Relaxed crystal structures

Hg2SiSF6 (Fd-3m), relaxed in r2SCAN:
{"group": "Fd-3m", "origin": 2, "cell": {"a": 10.484}, "sites": [["Hg", "16c", 0, 0, 0], ["S", "8a", 0.125, 0.125, 0.125], ["Si", "8b", 0.375, 0.375, 0.375], ["F", "48f", 0.7887, 0.125, 0.125]]}

Hg2SiSF6 (I-42d), no spin, relaxed in r2SCAN:
{"group": "I-42d", "cell": {"a": 7.523, "c": 10.19}, "sites": [["Hg", "8d", 0.1067, 0.25, 0.125], ["S", "4a", 0, 0, 0], ["Si", "4b", 0, 0, 0.5], ["F", "8c", 0, 0, 0.6653], ["F", "16e", 0.1428, 0.1764, 0.4957]]}

Hg2SiOF6 (Fd-3m), relaxed in r2SCAN:
{"group": "Fd-3m", "origin": 2, "cell": {"a": 9.882}, "sites": [["Hg", "16c", 0, 0, 0], ["O", "8a", 0.125, 0.125, 0.125], ["Si", "8b", 0.375, 0.375, 0.375], ["F", "48f", 0.7971, 0.125, 0.125]]}

AgHgSiF7 (I212121), relaxed in r2SCAN:
{"group": "I2_12_12_1", "cell": {"a": 5.845, "b": 7.2, "c": 12.672}, "sites": [["Hg", "4a", 0.9753, 0, 0.25], ["Ag", "4b", 0.25, 0.8576, 0], ["Si", "4c", 0, 0.25, 0.8628], ["F", "4c", 0, 0.25, 0.3651], ["F", "4c", 0, 0.25, 0.7323], ["F", "4c", 0, 0.25, -0.0085], ["F", "8d", 0.1919, 0.4297, 0.8653], ["F", "8d", 0.2229, 0.089, 0.861]]}

AgHg3Si2OF13 (R3m), relaxed in r2SCAN:
{"group": "R3m", "cell": {"a": 7.124, "c": 16.817}, "sites": [["O", "3a", 0, 0, -0.0044], ["Ag", "3a", 0, 0, 0.1285], ["F", "3a", 0, 0, 0.2688], ["Hg", "9b", 0.1607, 0.8393, 0.9609], ["Si", "3a", 0, 0, 0.4984], ["Si", "3a", 0, 0, 0.752], ["F", "9b", 0.1129, 0.8871, 0.5566], ["F", "9b", 0.8869, 0.1131, 0.44], ["F", "9b", 0.1134, 0.8866, 0.8102], ["F", "9b", 0.8868, 0.1132, 0.6934]]}

HgSiI2F6 (P-1), relaxed in r2SCAN:
{"group": "P-1", "cell": {"a": 5.807, "b": 5.01, "c": 6.388, "alpha": 88.07, "beta": 83.16, "gamma": 94.96}, "sites": [["Hg", "1a", 0, 0, 0], ["Si", "1e", 0.5, 0.5, 0], ["I", "2i", 0.8215, 0.8667, 0.4102], ["F", "2i", 0.479, 0.6388, 0.2411], ["F", "2i", 0.3707, 0.2055, 0.1144], ["F", "2i", 0.235, 0.5941, -0.0376]]}

HgSiS2F6 (P-1), relaxed in HSEsol:
{"group": "P-1", "cell": {"a": 5.225, "b": 5.196, "c": 5.588, "alpha": 97.95, "beta": 85.79, "gamma": 90.37}, "sites": [["Hg", "1a", 0, 0, 0], ["Si", "1e", 0.5, 0.5, 0], ["S", "2i", 1.0246, 0.846, 0.3906], ["F", "2i", 0.456, 0.7791, 0.1963], ["F", "2i", 0.2971, 0.346, 0.1776], ["F", "2i", 0.2525, 0.5793, 0.8473]]}

HgSiSF6 (P-1), no spin, relaxed in r2SCAN:
{"group": "P-1", "cell": {"a": 5.349, "b": 5.278, "c": 9.334, "alpha": 75.53, "beta": 75.31, "gamma": 88.05}, "sites": [["Hg", "2i", 0.6328, 0.6798, 0.1741], ["Si", "2i", 0.108, 0.1527, 0.2151], ["S", "2i", 0.5247, 0.384, 0.4359], ["F", "2i", -0.0179, 0.2602, 0.3724], ["F", "2i", 0.2454, 0.0446, 0.0475], ["F", "2i", -0.055, 0.8646, 0.2873], ["F", "2i", 0.2825, 0.4352, 0.1275], ["F", "2i", 0.8677, 0.2782, 0.1354], ["F", "2i", 0.3586, 0.022, 0.2842]]}

TlAgHg2Si2O2F12 (P1), relaxed in HSEsol:
{"group": "P1", "cell": {"a": 7.207, "b": 6.753, "c": 7.089, "alpha": 58.78, "beta": 60.05, "gamma": 59.42}, "sites": [["Ag", "1a", -0.0681, 1.0043, 0.0629], ["Tl", "1a", 0.5091, -0.0003, 0.9287], ["Hg", "1a", 0.0119, 0.5014, -0.0191], ["Hg", "1a", 1.0621, 0.0046, 0.4864], ["O", "1a", 0.1703, 0.1297, 0.1106], ["O", "1a", 0.8579, 0.8735, 0.8458], ["Si", "1a", 0.363, 0.3945, 0.3676], ["Si", "1a", 0.6391, 0.6099, 0.6267], ["F", "1a", 0.2015, 0.5691, 0.5371], ["F", "1a", 0.5273, 0.2173, 0.2082], ["F", "1a", 0.5356, 0.218, 0.5392], ["F", "1a", 0.1945, 0.5713, 0.202], ["F", "1a", 0.5275, 0.579, 0.1966], ["F", "1a", 0.2041, 0.2112, 0.5503], ["F", "1a", 0.8071, 0.4366, 0.4574], ["F", "1a", 0.4602, 0.7869, 0.7981], ["F", "1a", 0.4713, 0.7859, 0.4588], ["F", "1a", 0.7983, 0.433, 0.8033], ["F", "1a", 0.4757, 0.4244, 0.7979], ["F", "1a", 0.7939, 0.7936, 0.4694]]}

TlAgHg2Si2O2F12 (P1), relaxed in r2SCAN:
{"group": "P1", "cell": {"a": 7.231, "b": 6.817, "c": 7.047, "alpha": 59.12, "beta": 60.49, "gamma": 59.75}, "sites": [["Ag", "1a", 0.9305, 0.0131, 0.063], ["Tl", "1a", 0.5095, 0.9986, 0.9389], ["Hg", "1a", 0.0134, 0.5016, 0.9876], ["Hg", "1a", 0.0564, 0.0013, 0.4911], ["O", "1a", 0.1652, 0.1263, 0.1127], ["O", "1a", 0.8609, 0.8758, 0.8554], ["Si", "1a", 0.3638, 0.3915, 0.3689], ["Si", "1a", 0.6384, 0.6132, 0.6247], ["F", "1a", 0.2052, 0.5644, 0.5406], ["F", "1a", 0.5229, 0.2157, 0.206], ["F", "1a", 0.5402, 0.2138, 0.5382], ["F", "1a", 0.1935, 0.5708, 0.2019], ["F", "1a", 0.5305, 0.5716, 0.1967], ["F", "1a", 0.2033, 0.2111, 0.5531], ["F", "1a", 0.8077, 0.4398, 0.4548], ["F", "1a", 0.4589, 0.7897, 0.7957], ["F", "1a", 0.4758, 0.7895, 0.4484], ["F", "1a", 0.7967, 0.4363, 0.8053], ["F", "1a", 0.4736, 0.4313, 0.7933], ["F", "1a", 0.7963, 0.7938, 0.4693]]}

Hg3AuSi2OF13 (P1), relaxed in HSEsol:
{"group": "P1", "cell": {"a": 6.735, "b": 6.694, "c": 6.992, "alpha": 70.41, "beta": 71.69, "gamma": 70.09}, "sites": [["Au", "1a", -0.025, 0.0106, 0.0401], ["Hg", "1a", 0.4731, 0.1365, 0.8732], ["Hg", "1a", -0.1113, 0.4651, 1.14], ["Hg", "1a", 0.1872, -0.1184, 0.368], ["O", "1a", 0.1487, 0.1618, 0.0938], ["F", "1a", 0.7926, 0.8569, 0.9957], ["Si", "1a", 0.3609, 0.3608, 0.3511], ["Si", "1a", 0.6606, 0.6565, 0.6504], ["F", "1a", 0.2221, 0.5268, 0.5169], ["F", "1a", 0.5058, 0.2078, 0.1837], ["F", "1a", 0.5302, 0.2216, 0.5115], ["F", "1a", 0.1958, 0.5196, 0.1884], ["F", "1a", 0.5196, 0.5411, 0.2285], ["F", "1a", 0.1978, 0.196, 0.475], ["F", "1a", 0.804, 0.5017, 0.4828], ["F", "1a", 0.5035, 0.8109, 0.8208], ["F", "1a", 0.4956, 0.8048, 0.4862], ["F", "1a", 0.8194, 0.5013, 0.8187], ["F", "1a", 0.495, 0.4854, 0.7686], ["F", "1a", 0.8198, 0.8284, 0.5451]]}

AgHg6InSi4O4F24 (C2), no spin, relaxed in r2SCAN:
{"group": "C2", "cell": {"a": 11.448, "b": 7.28, "c": 12.221, "beta": 106.52}, "sites": [["Ag", "2a", 0, 0, 0], ["Hg", "4c", 0.0012, 0.1596, 0.7337], ["Hg", "4c", 0.0079, 0.6556, 0.7907], ["Hg", "4c", 0.2488, 0.4152, 0.7443], ["In", "2b", 0, 0.4955, 0.5], ["Si", "4c", 0.195, 0.4271, 0.0639], ["Si", "4c", 0.1983, 0.9026, 0.5714], ["O", "4c", 0.0573, 0.4224, 0.6771], ["O", "4c", 0.065, 0.9264, 0.198], ["F", "4c", 0.0965, 0.8976, 0.6462], ["F", "4c", 0.0979, 0.4137, 0.1499], ["F", "4c", 0.1094, 0.2748, 0.974], ["F", "4c", 0.1091, 0.6003, 0.9908], ["F", "4c", 0.1121, 0.7241, 0.4845], ["F", "4c", 0.1172, 0.0477, 0.4769], ["F", "4c", 0.1915, 0.3906, 0.5076], ["F", "4c", 0.21, 0.9365, 0.0188], ["F", "4c", 0.2194, 0.568, 0.3496], ["F", "4c", 0.2207, 0.086, 0.8451], ["F", "4c", 0.2223, 0.2352, 0.3471], ["F", "4c", 0.222, 0.7565, 0.8546]]}

AgHg6InSi4O4F24 (C2), relaxed in r2SCAN:
{"group": "C2", "cell": {"a": 11.449, "b": 7.277, "c": 12.216, "beta": 106.52}, "sites": [["Ag", "2a", 0, -0.001, 0], ["Hg", "4c", 0.0013, 0.1598, 0.734], ["Hg", "4c", 0.0077, 0.6556, 0.7903], ["Hg", "4c", 0.2488, 0.4156, 0.7444], ["In", "2b", 0, 0.4951, 0.5], ["Si", "4c", 0.1949, 0.427, 0.0639], ["Si", "4c", 0.1982, 0.9027, 0.5713], ["O", "4c", 0.0573, 0.4225, 0.6773], ["O", "4c", 0.0651, 0.9263, 0.1982], ["F", "4c", 0.0964, 0.898, 0.6461], ["F", "4c", 0.0979, 0.4136, 0.1499], ["F", "4c", 0.1094, 0.2743, 0.9742], ["F", "4c", 0.109, 0.6, 0.9905], ["F", "4c", 0.1121, 0.7239, 0.4847], ["F", "4c", 0.1173, 0.0476, 0.4766], ["F", "4c", 0.1915, 0.3905, 0.5077], ["F", "4c", 0.2102, 0.9362, 0.0189], ["F", "4c", 0.2196, 0.5684, 0.3498], ["F", "4c", 0.221, 0.0862, 0.8452], ["F", "4c", 0.2224, 0.2354, 0.347], ["F", "4c", 0.2219, 0.7565, 0.8545]]}

NaHg6InSi4O4F24 (C2), relaxed in HSEsol:
{"group": "C2", "cell": {"a": 11.26, "b": 7.217, "c": 12.197, "beta": 106.72}, "sites": [["Na", "2a", 0, 0.0124, 0], ["Hg", "4c", 0.0038, 0.1587, 0.7338], ["Hg", "4c", 0.0043, 0.6549, 0.7923], ["Hg", "4c", 0.2494, 0.4208, 0.7457], ["In", "2b", 0, 0.4939, 0.5], ["Si", "4c", 0.1969, 0.4192, 0.0648], ["Si", "4c", 0.1991, 0.9033, 0.5711], ["O", "4c", 0.0579, 0.4224, 0.6774], ["O", "4c", 0.0642, 0.9284, 0.1981], ["F", "4c", 0.097, 0.9003, 0.6457], ["F", "4c", 0.0966, 0.4105, 0.1492], ["F", "4c", 0.1117, 0.2614, 0.9794], ["F", "4c", 0.1099, 0.5879, 0.9871], ["F", "4c", 0.1123, 0.7242, 0.4862], ["F", "4c", 0.1175, 0.0484, 0.4768], ["F", "4c", 0.1901, 0.3908, 0.5075], ["F", "4c", 0.2032, 0.9256, 0.0124], ["F", "4c", 0.2171, 0.5692, 0.3501], ["F", "4c", 0.222, 0.0827, 0.8449], ["F", "4c", 0.22, 0.2367, 0.3472], ["F", "4c", 0.2193, 0.7509, 0.8495]]}

AgHg2Si2F13 (P-1), relaxed in HSEsol:
{"group": "P-1", "cell": {"a": 5.467, "b": 5.268, "c": 11.253, "alpha": 87.07, "beta": 82.62, "gamma": 120.69}, "sites": [["Ag", "1a", 0, 0, 0], ["F", "1f", 0.5, 0, 0.5], ["Hg", "2i", 0.5461, 0.0872, 0.3109], ["Si", "2i", 0.2656, 0.4455, 0.2197], ["F", "2i", 0.4166, 0.2596, 0.1547], ["F", "2i", 0.55, 0.778, 0.1514], ["F", "2i", 1.0938, 0.4093, 0.1046], ["F", "2i", 0.1194, 0.6249, 0.2887], ["F", "2i", 0.9819, 0.117, 0.2926], ["F", "2i", 0.4417, 0.4689, 0.335]]}

CuHg2Si2F13 (P-1), no spin, relaxed in r2SCAN:
{"group": "P-1", "cell": {"a": 5.357, "b": 5.253, "c": 11.382, "alpha": 88.32, "beta": 81.13, "gamma": 122.14}, "sites": [["Cu", "1a", 0, 0, 0], ["F", "1f", 0.5, 0, 0.5], ["Hg", "2i", 0.5546, 0.0929, 0.3118], ["Si", "2i", 0.3001, 0.4557, 0.2013], ["F", "2i", 0.4985, 0.2979, 0.1491], ["F", "2i", 0.5795, 0.7992, 0.1241], ["F", "2i", 0.1338, 0.3654, 0.08], ["F", "2i", 0.1018, 0.608, 0.2527], ["F", "2i", 1.023, 0.1145, 0.2782], ["F", "2i", 0.4702, 0.5417, 0.3203]]}

HgSiSF6 (P-1), relaxed in r2SCAN:
{"group": "P-1", "cell": {"a": 5.349, "b": 5.279, "c": 9.334, "alpha": 75.53, "beta": 75.31, "gamma": 88.04}, "sites": [["Hg", "2i", 0.6328, 0.6798, 0.1741], ["Si", "2i", 0.1079, 0.1527, 0.2151], ["S", "2i", 0.5246, 0.3839, 0.4359], ["F", "2i", 0.982, 0.2601, 0.3724], ["F", "2i", 0.2454, 0.0446, 0.0475], ["F", "2i", 0.945, 0.8645, 0.2872], ["F", "2i", 0.2824, 0.4351, 0.1275], ["F", "2i", 0.8676, 0.2781, 0.1354], ["F", "2i", 0.3585, 0.0219, 0.2842]]}

AgHg6InSi4O4F24 (P1), relaxed in r2SCAN:
{"group": "P1", "cell": {"a": 7.144, "b": 13.617, "c": 7.17, "alpha": 58.03, "beta": 59.42, "gamma": 60.5}, "sites": [["Ag", "1a", 0.9285, 0.0089, 0.0403], ["In", "1a", 0.5041, -0.0036, 0.9114], ["Hg", "1a", 0.0504, -0.0009, 0.4785], ["Hg", "1a", 0.0196, 0.2468, 0.9922], ["Hg", "1a", 0.0004, 0.7553, 0.9863], ["Hg", "1a", -0.0387, 0.5023, 0.0292], ["Hg", "1a", 0.504, 0.4979, -0.049], ["Hg", "1a", 0.0397, 0.501, 0.4898], ["O", "1a", 0.1702, 0.0602, 0.108], ["O", "1a", 0.8535, 0.9412, 0.842], ["O", "1a", 0.1299, 0.5645, 0.1157], ["O", "1a", 0.8771, 0.4369, 0.8689], ["Si", "1a", 0.3625, 0.1939, 0.3749], ["Si", "1a", 0.6375, 0.8077, 0.6184], ["Si", "1a", 0.3676, 0.6957, 0.3673], ["Si", "1a", 0.636, 0.3058, 0.627], ["F", "1a", 0.2047, 0.2795, 0.5428], ["F", "1a", 0.5229, 0.1074, 0.2179], ["F", "1a", 0.5385, 0.1038, 0.5505], ["F", "1a", 0.1936, 0.2836, 0.2089], ["F", "1a", 0.5395, 0.2816, 0.2026], ["F", "1a", 0.1982, 0.1016, 0.565], ["F", "1a", 0.8074, 0.7214, 0.4544], ["F", "1a", 0.4608, 0.8958, 0.7929], ["F", "1a", 0.4728, 0.8952, 0.4518], ["F", "1a", 0.7979, 0.7211, 0.7956], ["F", "1a", 0.4644, 0.7178, 0.7986], ["F", "1a", 0.7995, 0.9008, 0.458], ["F", "1a", 0.204, 0.7777, 0.5397], ["F", "1a", 0.5394, 0.6127, 0.1989], ["F", "1a", 0.5475, 0.6141, 0.5218], ["F", "1a", 0.1986, 0.7802, 0.2041], ["F", "1a", 0.525, 0.8028, 0.1807], ["F", "1a", 0.2092, 0.598, 0.5531], ["F", "1a", 0.8088, 0.2237, 0.4551], ["F", "1a", 0.4526, 0.3887, 0.7987], ["F", "1a", 0.4666, 0.3895, 0.4625], ["F", "1a", 0.7991, 0.225, 0.7974], ["F", "1a", 0.4847, 0.1992, 0.8067], ["F", "1a", 0.793, 0.405, 0.4562]]}

AgHg6InSi4O4F24 (P1), relaxed in r2SCAN:
{"group": "P1", "cell": {"a": 7.128, "b": 6.785, "c": 14.384, "alpha": 58.36, "beta": 59.86, "gamma": 60.54}, "sites": [["Ag", "1a", 0.9022, -0.0057, 0.0351], ["In", "1a", 0.4967, 0.9826, 0.9535], ["Hg", "1a", 0.0078, 0.4935, 0.9899], ["Hg", "1a", 0.0581, 0.0205, 0.2351], ["Hg", "1a", 0.0411, -0.0253, 0.7433], ["Hg", "1a", 1.0009, 0.001, 0.501], ["Hg", "1a", 0.5207, 1.0142, 0.4753], ["Hg", "1a", 0.0086, 0.5041, 0.4944], ["O", "1a", 0.1646, 0.1254, 0.0515], ["O", "1a", 0.8502, 0.8611, 0.9228], ["O", "1a", 0.1463, 0.1179, 0.556], ["O", "1a", 0.8908, 0.8901, 0.4267], ["Si", "1a", 0.3587, 0.417, 0.1874], ["Si", "1a", 0.3772, 0.3589, 0.6827], ["Si", "1a", 0.6302, 0.6372, 0.3167], ["Si", "1a", 0.6539, 0.5784, 0.8096], ["F", "1a", 0.1974, 0.5809, 0.2748], ["F", "1a", 0.5233, 0.2626, 0.1007], ["F", "1a", 0.5399, 0.253, 0.2628], ["F", "1a", 0.1855, 0.5962, 0.1073], ["F", "1a", 0.5163, 0.6309, 0.0961], ["F", "1a", 0.1993, 0.2247, 0.2783], ["F", "1a", 0.8011, 0.4678, 0.2334], ["F", "1a", 0.4514, 0.8065, 0.4034], ["F", "1a", 0.4715, 0.8187, 0.2291], ["F", "1a", 0.791, 0.4548, 0.4059], ["F", "1a", 0.4577, 0.456, 0.4006], ["F", "1a", 0.7932, 0.8226, 0.2413], ["F", "1a", 0.2164, 0.5229, 0.7691], ["F", "1a", 0.5471, 0.1823, 0.6031], ["F", "1a", 0.5512, 0.173, 0.7729], ["F", "1a", 0.2085, 0.5348, 0.6003], ["F", "1a", 0.5482, 0.5355, 0.602], ["F", "1a", 0.219, 0.1687, 0.7729], ["F", "1a", 0.8169, 0.4166, 0.7228], ["F", "1a", 0.4806, 0.7459, 0.8999], ["F", "1a", 0.4686, 0.7463, 0.738], ["F", "1a", 0.822, 0.4109, 0.8917], ["F", "1a", 0.4996, 0.369, 0.902], ["F", "1a", 0.8069, 0.7747, 0.7237]]}
